Relaxed structures: Im-3m Cr(100) on Pa-3 CuS2(100)

4 cells of Cr(100) on 1 of CuS2(100), with [001] along [010]; the film is strained by −2.4% and −2.4% in the plane and +2.6% along its normal. The learned potential PET-MAD placed the film on the substrate, for up to three pairs of terminations. DFT then relaxed up to 6 Å on each side of the interface, with the rest of the substrate held and the rest of the film rigid, and the same atoms of each slab alone.

The interface (Cr32Cu8S16), relaxed in r2SCAN+rVV10:
56
Lattice="5.7607 0 0 0 5.7607 0 0 0 35.84" pbc="T T F"
S 5.145 0.732 6.989
S 3.494 3.613 6.991
Cu 2.983 0.067 7.784
Cu 5.649 2.946 7.784
S 2.281 2.369 8.056
S 0.596 5.249 8.057
S 5.156 2.273 9.964
S 3.484 5.155 9.965
Cu 2.853 2.876 10.466
Cu 0.025 5.757 10.465
S 2.293 0.591 11.089
S 0.588 3.47 11.088
S 5.241 0.57 12.953
S 3.404 3.452 12.958
Cu 0.109 2.818 13.227
Cu 2.778 5.702 13.229
S 2.213 2.172 14.127
S 0.672 5.053 14.121
Cu 4.204 1.269 14.816
Cu 4.448 4.141 14.818
S 4.357 1.116 16.972
S 4.329 3.996 16.976
S 1.462 1.105 17.466
S 1.465 3.985 17.465
Cr 3.053 2.538 18.294
Cr 5.637 2.555 18.293
Cr 3.05 5.436 18.293
Cr 5.634 5.42 18.292
Cr 1.463 1.102 19.936
Cr 1.465 3.982 19.935
Cr 4.344 1.099 20.009
Cr 4.346 3.979 20.009
Cr 0.037 2.538 21.394
Cr 2.892 2.539 21.394
Cr 0.037 5.42 21.394
Cr 2.892 5.419 21.394
Cr 1.465 1.098 22.887
Cr 4.345 1.098 22.906
Cr 1.464 3.978 22.887
Cr 4.345 3.978 22.906
Cr 0.024 2.537 24.363
Cr 2.905 2.537 24.363
Cr 0.024 5.418 24.363
Cr 2.905 5.418 24.363
Cr 1.465 1.097 25.877
Cr 4.345 1.097 25.877
Cr 1.465 3.978 25.877
Cr 4.345 3.978 25.877
Cr 0.024 2.537 27.391
Cr 2.905 2.537 27.391
Cr 0.024 5.418 27.391
Cr 2.905 5.418 27.391
Cr 1.465 1.097 28.905
Cr 4.345 1.097 28.905
Cr 1.465 3.978 28.905
Cr 4.345 3.978 28.905

The strained slab of Im-3m Cr(100) alone (Cr32), relaxed in r2SCAN+rVV10:
32
Lattice="5.7607 0 0 0 5.7607 0 0 0 24" pbc="T T F"
Cr 0.026 2.528 6.762
Cr 2.906 2.528 6.762
Cr 0.026 5.409 6.762
Cr 2.906 5.409 6.762
Cr 1.466 1.088 8.26
Cr 4.346 1.088 8.26
Cr 1.466 3.969 8.26
Cr 4.346 3.969 8.26
Cr 0.026 2.528 9.774
Cr 2.906 2.528 9.774
Cr 0.026 5.409 9.774
Cr 2.906 5.409 9.774
Cr 1.466 1.088 11.266
Cr 4.346 1.088 11.266
Cr 1.466 3.969 11.266
Cr 4.346 3.969 11.266
Cr 0.026 2.528 12.757
Cr 2.906 2.528 12.757
Cr 0.026 5.409 12.757
Cr 2.906 5.409 12.757
Cr 1.466 1.088 14.271
Cr 4.346 1.088 14.271
Cr 1.466 3.969 14.271
Cr 4.346 3.969 14.271
Cr 0.026 2.528 15.785
Cr 2.906 2.528 15.785
Cr 0.026 5.409 15.785
Cr 2.906 5.409 15.785
Cr 1.466 1.088 17.299
Cr 4.346 1.088 17.299
Cr 1.466 3.969 17.299
Cr 4.346 3.969 17.299
